Relaxed point defects in ZnIn3SeAs3 (R3m)

Each is one defect in a periodic cell, named by the atoms that it adds and removes. Nearby atoms may have rearranged, and its site needn't be the most stable one. Unless it was free, the lattice is the bulk crystal's, which may come from another functional.

One In vacancy (As24In23Se8Zn8, net moment 1 μB), relaxed in r2SCAN+rVV10:
63
Lattice="-8.4579 -4.8832 -6.91 -8.4579 4.8832 6.91 0 9.7663 -6.91" pbc="T T T"
Se -8.473 4.962 -11.303
Se -8.377 -0.046 -7.963
Se -4.21 7.314 -7.855
Se -12.64 7.304 -7.835
As -8.422 7.444 -7.814
As -10.664 3.524 -7.712
As -6.305 3.532 -7.682
In -10.397 5.991 -6.962
In -6.429 6.023 -6.942
Zn -12.723 2.463 -6.848
In -10.519 -1.143 -6.744
In -8.499 2.357 -6.744
Se -12.601 2.392 -4.368
Se -4.304 2.415 -4.393
Se -8.446 9.76 -4.417
As -6.08 -1.373 -4.323
As -10.51 5.985 -4.344
As -6.395 6.005 -4.313
As -2.002 6.039 -4.327
As -14.903 6.072 -4.307
As -12.676 9.844 -4.312
As -4.169 9.86 -4.313
As -10.282 -0.413 -4.192
As -9.012 1.786 -4.192
In -8.421 -2.186 -3.541
In -6.546 1.061 -3.541
In -12.733 4.86 -3.491
In -10.647 8.451 -3.474
In -6.247 8.49 -3.454
Zn -12.566 12.138 -3.494
In -4.179 4.931 -3.404
In -14.761 8.516 -3.407
In -2.131 8.478 -3.404
Zn -8.468 5.272 -3.343
Zn -4.571 12.023 -3.343
As -14.903 1.133 -0.879
As -10.405 1.124 -0.892
As -6.428 1.13 -0.904
Se -8.416 4.854 -0.925
As -12.662 5.015 -0.879
As -10.69 8.465 -0.861
As -8.447 12.351 -0.861
As -1.982 1.253 -0.772
As -4.154 5.032 -0.802
As -6.238 8.485 -0.849
Zn -8.4 -0.033 -0.061
In -6.158 3.567 -0.052
In -12.659 0.123 -0.043
In -4.201 0.115 -0.032
In -14.666 3.585 -0.017
In -10.664 3.577 -0.043
Zn -12.699 7.319 -0.046
In -8.463 7.422 0.005
In -10.472 10.93 -0.027
In -6.43 10.943 0.005
As -10.634 3.615 2.598
As -6.209 3.668 2.566
As -8.481 7.43 2.603
Zn -8.445 9.759 3.322
In -8.413 2.554 3.436
In -6.347 6.155 3.419
In -10.527 6.084 3.503
Zn -8.459 4.897 6.864
